Relaxed crystal structures

Zn2Ni9O13 (C2/m), relaxed in r2SCAN:
{"group": "C2/m", "cell": {"a": 9.592, "b": 2.862, "c": 16.176, "beta": 98.71}, "sites": [["Zn", "4i", 0.2834, 0, 0.2695], ["Ni", "2a", 0, 0, 0], ["Ni", "4i", 0.1472, 0, 0.5403], ["Ni", "4i", 0.2522, 0, 0.9183], ["Ni", "4i", 0.4387, 0, 0.6255], ["Ni", "4i", 0.4953, 0, 0.8327], ["O", "2d", 0, 0.5, 0.5], ["O", "4i", 0.0865, 0, 0.6441], ["O", "4i", 0.1097, 0, 0.1069], ["O", "4i", 0.1303, 0, 0.8111], ["O", "4i", 0.2055, 0, 0.4319], ["O", "4i", 0.3651, 0, 0.7296], ["O", "4i", 0.3734, 0, 0.0359]]}

Gd2Ni2Zn (Immm), relaxed in r2SCAN:
{"group": "Immm", "cell": {"a": 4.232, "b": 5.331, "c": 8.202}, "sites": [["Gd", "4i", 0, 0, 0.2994], ["Ni", "4g", 0, 0.2637, 0], ["Zn", "2b", 0, 0.5, 0.5]]}

Gd2Ni2Zn (P4/mbm), relaxed in r2SCAN:
{"group": "P4/mbm", "cell": {"a": 7.123, "c": 3.75}, "sites": [["Gd", "4h", 0.1801, 0.6801, 0.5], ["Ni", "4g", 0.3803, 0.8803, 0], ["Zn", "2a", 0, 0, 0]]}

UNiZn (P-62m), relaxed in r2SCAN:
{"group": "P-62m", "cell": {"a": 6.563, "c": 4.076}, "sites": [["U", "3f", 0.4263, 0, 0], ["Ni", "1a", 0, 0, 0], ["Ni", "2d", "1/3", "2/3", 0.5], ["Zn", "3g", 0.7719, 0, 0.5]]}

Zn2Ni3SbO8 (P4332), relaxed in r2SCAN:
{"group": "P4_332", "cell": {"a": 8.417}, "sites": [["Zn", "8c", -0.0028, -0.0028, -0.0028], ["Sb", "4b", 0.625, 0.625, 0.625], ["Ni", "12d", 0.125, 0.3812, 0.8688], ["O", "8c", 0.3857, 0.3857, 0.3857], ["O", "24e", 0.1138, 0.1117, 0.3812]]}

Zn2Ni3SbO8 (C2/m), relaxed in HSE06:
{"group": "C2/m", "cell": {"a": 10.225, "b": 5.936, "c": 6.023, "beta": 124.92}, "sites": [["Zn", "4i", 0.36, 0, 0.5964], ["Ni", "2a", 0, 0, 0], ["Ni", "4e", 0.25, 0.25, 0], ["Sb", "2c", 0, 0, 0.5], ["O", "4i", 0.221, 0, 0.1986], ["O", "4i", 0.2337, 0, 0.7481], ["O", "8j", 0.0014, 0.2269, 0.745]]}

Fe3Ni6Zn (P21/m), relaxed in r2SCAN:
{"group": "P2_1/m", "cell": {"a": 7.845, "b": 3.562, "c": 7.975, "beta": 91.14}, "sites": [["Fe", "2e", 0.0536, 0.25, 0.4018], ["Fe", "2e", 0.2499, 0.25, 0.9974], ["Fe", "2e", 0.8494, 0.25, 0.7944], ["Ni", "2e", 0.1474, 0.25, 0.7032], ["Ni", "2e", 0.3519, 0.25, 0.297], ["Ni", "2e", 0.5506, 0.25, 0.9033], ["Ni", "2e", 0.6545, 0.25, 0.191], ["Ni", "2e", 0.7512, 0.25, 0.4941], ["Ni", "2e", 0.9503, 0.25, 0.0997], ["Zn", "2e", 0.4471, 0.25, 0.6069]]}

MnNi4Zn3 (I4/mmm), relaxed in r2SCAN:
{"group": "I4/mmm", "cell": {"a": 5.422, "c": 6.392}, "sites": [["Mn", "2a", 0, 0, 0], ["Zn", "2b", 0, 0, 0.5], ["Zn", "4c", 0, 0.5, 0], ["Ni", "8f", 0.25, 0.25, 0.25]]}

Zn2Ni3SnO8 (C2/m), relaxed in r2SCAN:
{"group": "C2/m", "cell": {"a": 10.172, "b": 5.937, "c": 5.999, "beta": 125.27}, "sites": [["Zn", "4i", 0.3794, 0, 0.6129], ["Ni", "2a", 0, 0, 0], ["Ni", "4e", 0.25, 0.25, 0], ["Sn", "2c", 0, 0, 0.5], ["O", "4i", 0.2445, 0, 0.7454], ["O", "4i", 0.2455, 0, 0.1994], ["O", "8j", 0.0206, 0.2349, 0.7712]]}
